Relaxed crystal structures

BaGa2H (P3m1), relaxed in r2SCAN:
{"group": "P3m1", "cell": {"a": 4.528, "c": 4.86}, "sites": [["Ba", "1a", 0, 0, 0], ["Ga", "1b", "1/3", "2/3", 0.5194], ["H", "1b", "1/3", "2/3", 0.8679], ["Ga", "1c", "2/3", "1/3", 0.476]]}

BaGa2H (P3m1), relaxed in PBEsol:
{"group": "P3m1", "cell": {"a": 4.534, "c": 4.592}, "sites": [["Ba", "1a", 0, 0, 0], ["Ga", "1b", "1/3", "2/3", 0.5128], ["H", "1b", "1/3", "2/3", 0.8841], ["Ga", "1c", "2/3", "1/3", 0.4809]]}

ZnGa5P6 (Cm), relaxed in PBEsol:
{"group": "Cm", "cell": {"a": 6.642, "b": 11.496, "c": 6.652, "beta": 109.53}, "sites": [["Zn", "2a", 0, 0, 0], ["Ga", "4b", -0.002, 0.3336, -0.0034], ["Ga", "2a", 0.4968, 0, 0.502], ["Ga", "4b", 0.5015, 0.3339, 0.5023], ["P", "2a", 0.1222, 0, 0.3724], ["P", "4b", 0.1241, 0.3337, 0.3738], ["P", "2a", 0.6274, 0, 0.8763], ["P", "4b", 0.6234, 0.3343, 0.8763]]}
